Relaxed crystal structures

CaLaMnO4 (I4mm), relaxed in r2SCAN+U:
{"group": "I4mm", "cell": {"a": 3.806, "c": 12.485}, "sites": [["Mn", "2a", 0, 0, 0], ["La", "2a", 0, 0, 0.3481], ["Ca", "2a", 0, 0, 0.6344], ["O", "2a", 0, 0, 0.1662], ["O", "2a", 0, 0, 0.8189], ["O", "4b", 0, 0.5, 0.9931]]}

MgMnV2O6 (P1), relaxed in r2SCAN+U:
{"group": "P1", "cell": {"a": 4.985, "b": 5.082, "c": 5.458, "alpha": 62.26, "beta": 89.58, "gamma": 61.14}, "sites": [["Mn", "1a", 0.1482, 0.2187, 0.417], ["Mg", "1a", 0.8543, 0.7893, 0.5684], ["V", "1a", 0.3545, 0.7924, 0.0456], ["V", "1a", 0.6493, 0.2107, 0.9469], ["O", "1a", 0.078, 0.7174, 0.2339], ["O", "1a", 0.929, 0.2928, 0.7697], ["O", "1a", 0.274, 0.667, 0.7686], ["O", "1a", 0.7209, 0.3249, 0.2361], ["O", "1a", 0.4788, 0.9746, 0.238], ["O", "1a", 0.5413, 0.0093, 0.7634]]}
